Relaxed surfaces of MgPbCl6 (P-31c)

Miller indices refer to the conventional cell with roughly a = 6.5 Å, c = 12.2 Å. A slab's termination, or an adsorbate's site, needn't be the most stable one. Unless it was free, the lattice is the bulk crystal's, which may come from another functional.

A (0001) slab (12 Cl, 2 Mg and 2 Pb atoms), relaxed in r2SCAN:
16
Lattice="6.4563 0 0 -3.2281 5.5913 0 0 0 23.4412" pbc="T T F"
Cl -0.914 1.833 7.219
Cl 2.097 3.883 7.219
Cl -1.184 5.466 7.219
Mg 0 0 8.671
Pb 0 3.728 8.666
Cl 0.926 1.838 10.113
Cl -2.099 3.87 10.113
Cl 1.173 5.474 10.113
Cl 2.055 0.117 13.328
Cl 5.327 1.721 13.328
Cl 2.302 3.753 13.328
Mg 0 0 14.77
Pb 3.228 1.864 14.776
Cl 4.412 0.125 16.222
Cl 1.131 1.708 16.222
Cl 4.142 3.758 16.222
